Relaxed structures: La5In2As

One point defect at a time was put into La5In2As: As-on-In antisite; La vacancy (14-fold site). The perfect cell has 32 atoms. Its lattice was held, and the atoms relaxed.

La5In2As (I4/mcm), relaxed in r2SCAN:
{"group": "I4/mcm", "cell": {"a": 8.799, "c": 12.733}, "sites": [["As", "4a", 0, 0, 0.25], ["In", "8h", 0.1268, 0.3732, 0.5], ["La", "4c", 0, 0, 0], ["La", "16l", 0.1693, 0.3307, 0.1598]]}

La5In2As (I4/mcm), relaxed in PBEsol:
{"group": "I4/mcm", "cell": {"a": 8.615, "c": 12.534}, "sites": [["As", "4a", 0, 0, 0.25], ["In", "8h", 0.1274, 0.3726, 0.5], ["La", "4c", 0, 0, 0], ["La", "16l", 0.1684, 0.3316, 0.1631]]}

A neutral As-on-In antisite in La5In2As (I4/mcm), 32-atom cell, relaxed in r2SCAN:
{"group": "Amm2", "cell": {"a": 12.733, "b": 12.444, "c": 12.444}, "sites": [["As", "2b", 0.5, 0, 0.8478], ["As", "8f", 0.2495, 0.2465, 0.7528], ["In", "2a", 0, 0, 0.3773], ["In", "2a", 0, 0, 0.62], ["In", "2b", 0.5, 0, 0.1426], ["In", "4d", 0, 0.1311, 0.0084], ["In", "4e", 0.5, 0.1301, 0.5014], ["La", "4c", 0.1452, 0, 0.8331], ["La", "4c", 0.1613, 0, 0.1707], ["La", "4c", 0.3378, 0, 0.675], ["La", "4c", 0.341, 0, 0.338], ["La", "4d", 0, 0.2496, 0.7568], ["La", "4e", 0.5, 0.2492, 0.242], ["La", "8f", 0.1665, 0.1722, 0.5054], ["La", "8f", 0.3511, 0.1522, 0.9821]]}

A neutral As-on-In antisite in La5In2As (I4/mcm), 32-atom cell, relaxed in PBEsol:
{"group": "Amm2", "cell": {"a": 12.534, "b": 12.183, "c": 12.183}, "sites": [["As", "2b", 0.5, 0, 0.8553], ["As", "8f", 0.2494, 0.2487, 0.7517], ["In", "2a", 0, 0, 0.3781], ["In", "2a", 0, 0, 0.6205], ["In", "2b", 0.5, 0, 0.1381], ["In", "4d", 0, 0.1299, 0.0074], ["In", "4e", 0.5, 0.1289, 0.5006], ["La", "4c", 0.1503, 0, 0.8314], ["La", "4c", 0.1637, 0, 0.171], ["La", "4c", 0.3374, 0, 0.6762], ["La", "4c", 0.3378, 0, 0.337], ["La", "4d", 0, 0.2497, 0.7574], ["La", "4e", 0.5, 0.2498, 0.743], ["La", "8f", 0.1706, 0.1726, 0.5062], ["La", "8f", 0.3462, 0.1557, 0.982]]}

A neutral La vacancy (14-fold site) in La5In2As (I4/mcm), 32-atom cell, relaxed in r2SCAN:
{"group": "P4/m", "cell": {"a": 8.799, "c": 12.733}, "sites": [["As", "2g", 0, 0, 0.2563], ["As", "2h", 0.5, 0.5, 0.2538], ["In", "4j", 0.1372, 0.6025, 0], ["In", "4k", 0.1211, 0.3705, 0.5], ["La", "1b", 0, 0, 0.5], ["La", "1c", 0.5, 0.5, 0], ["La", "1d", 0.5, 0.5, 0.5], ["La", "8l", 0.1461, 0.2958, 0.1509], ["La", "8l", 0.1779, 0.6615, 0.3378]]}

A neutral La vacancy (14-fold site) in La5In2As (I4/mcm), 32-atom cell, relaxed in PBEsol:
{"group": "P4/m", "cell": {"a": 8.615, "c": 12.534}, "sites": [["As", "2g", 0, 0, 0.2565], ["As", "2h", 0.5, 0.5, 0.2523], ["In", "4j", 0.138, 0.6049, 0], ["In", "4k", 0.1218, 0.3705, 0.5], ["La", "1b", 0, 0, 0.5], ["La", "1c", 0.5, 0.5, 0], ["La", "1d", 0.5, 0.5, 0.5], ["La", "8l", 0.1463, 0.2988, 0.154], ["La", "8l", 0.1775, 0.6617, 0.3349]]}
